Relaxed structures: Fm-3m ZrN(100) on Fm-3m Al(100)

4 cells of ZrN(100) on 5 of Al(100), with [01-1] along [01-3]; the film is strained by −2.9% and −2.9% in the plane and +1.1% along its normal. The learned potential PET-MAD placed the film on the substrate, for up to three pairs of terminations. DFT then relaxed up to 6 Å on each side of the interface, with the rest of the substrate held and the rest of the film rigid, and the same atoms of each slab alone.

The interface (30 Al, 24 N and 24 Zr atoms), relaxed in r2SCAN+rVV10:
78
Lattice="2.8127 5.6254 0 -5.6254 2.8127 0 0 0 38.4" pbc="T T F"
Al -1.409 1.403 6.918
Al -4.221 4.216 6.918
Al -1.409 4.216 6.918
Al 1.404 4.216 6.918
Al -1.409 7.028 6.918
Al -2.815 2.811 8.948
Al -0.002 2.811 8.948
Al -2.815 5.624 8.948
Al -0.003 5.624 8.948
Al 2.81 5.624 8.948
Al -1.407 1.406 10.962
Al -4.219 4.219 10.962
Al -1.407 4.219 10.962
Al 1.406 4.219 10.962
Al -1.407 7.031 10.962
Al -2.824 2.819 12.94
Al 0 2.812 12.948
Al -2.8 5.618 12.94
Al 0.007 5.636 12.94
Al 2.806 5.613 12.94
Al -1.383 1.424 14.927
Al -4.237 4.24 14.927
Al -1.387 4.195 14.927
Al 1.385 4.199 14.927
Al -1.405 7.031 14.895
Al -5.602 2.847 16.859
Al -2.774 2.789 16.861
Al -2.848 5.646 16.858
Al -0.021 5.586 16.86
Al 0.004 2.807 17.503
Zr -2.118 2.062 19.653
N 0.007 2.801 19.717
Zr -4.88 3.489 19.655
Zr -0.732 4.926 19.655
Zr -3.495 6.352 19.657
N -2.806 4.207 19.884
N 1.413 5.614 19.884
N -1.4 7.02 19.866
N -2.1 2.099 21.995
N -4.917 3.507 21.996
N -0.696 4.908 21.996
N -3.512 6.316 21.996
Zr 0.006 2.801 22.056
Zr -2.806 4.207 22.089
Zr 1.413 5.614 22.089
Zr -1.4 7.02 22.088
Zr -2.103 2.098 24.392
N 0.007 2.801 24.392
Zr -4.916 3.504 24.392
N -2.806 4.207 24.392
Zr -0.697 4.91 24.392
N 1.413 5.614 24.392
Zr -3.509 6.317 24.392
N -1.4 7.02 24.392
N -2.103 2.098 26.707
Zr 0.007 2.801 26.707
N -4.916 3.504 26.707
Zr -2.806 4.207 26.707
N -0.697 4.91 26.707
Zr 1.413 5.614 26.707
N -3.509 6.317 26.707
Zr -1.4 7.02 26.707
Zr -2.105 2.096 29.001
N 0.006 2.799 29.037
Zr -4.918 3.502 29.001
N -2.806 4.205 29.037
Zr -0.699 4.909 29.001
N 1.413 5.611 29.037
Zr -3.512 6.315 29.001
N -1.4 7.018 29.037
Zr 0.005 2.8 31.214
Zr -2.807 4.206 31.214
Zr 1.412 5.613 31.214
Zr -1.401 7.019 31.214
N -2.103 2.097 31.443
N -4.915 3.503 31.443
N -0.696 4.909 31.443
N -3.509 6.316 31.443

The strained slab of Fm-3m ZrN(100) alone (24 N and 24 Zr atoms), relaxed in r2SCAN+rVV10:
48
Lattice="2.8127 5.6254 0 -5.6254 2.8127 0 0 0 25.6" pbc="T T F"
N 0.009 2.8 6.934
N -2.804 4.206 6.934
N 1.415 5.612 6.934
N -1.398 7.019 6.934
Zr -2.101 2.097 7.126
Zr -4.914 3.503 7.126
Zr -0.695 4.909 7.126
Zr -3.507 6.316 7.126
N -2.101 2.097 9.321
Zr 0.009 2.8 9.347
N -4.914 3.503 9.321
Zr -2.804 4.206 9.348
N -0.695 4.909 9.321
Zr 1.415 5.612 9.348
N -3.507 6.316 9.321
Zr -1.398 7.019 9.348
Zr -2.101 2.097 11.643
N 0.009 2.8 11.643
Zr -4.914 3.503 11.643
N -2.804 4.206 11.643
Zr -0.695 4.909 11.643
N 1.415 5.612 11.643
Zr -3.507 6.316 11.643
N -1.398 7.019 11.643
N -2.101 2.097 13.958
Zr 0.009 2.8 13.958
N -4.914 3.503 13.958
Zr -2.804 4.206 13.958
N -0.695 4.909 13.958
Zr 1.415 5.612 13.958
N -3.507 6.316 13.958
Zr -1.398 7.019 13.958
Zr -2.103 2.095 16.252
N 0.008 2.798 16.288
Zr -4.916 3.501 16.252
N -2.804 4.204 16.288
Zr -0.697 4.908 16.252
N 1.415 5.61 16.288
Zr -3.509 6.314 16.252
N -1.398 7.017 16.288
Zr 0.007 2.799 18.465
Zr -2.805 4.205 18.465
Zr 1.414 5.612 18.465
Zr -1.399 7.018 18.465
N -2.101 2.095 18.694
N -4.913 3.502 18.694
N -0.694 4.908 18.694
N -3.507 6.314 18.694
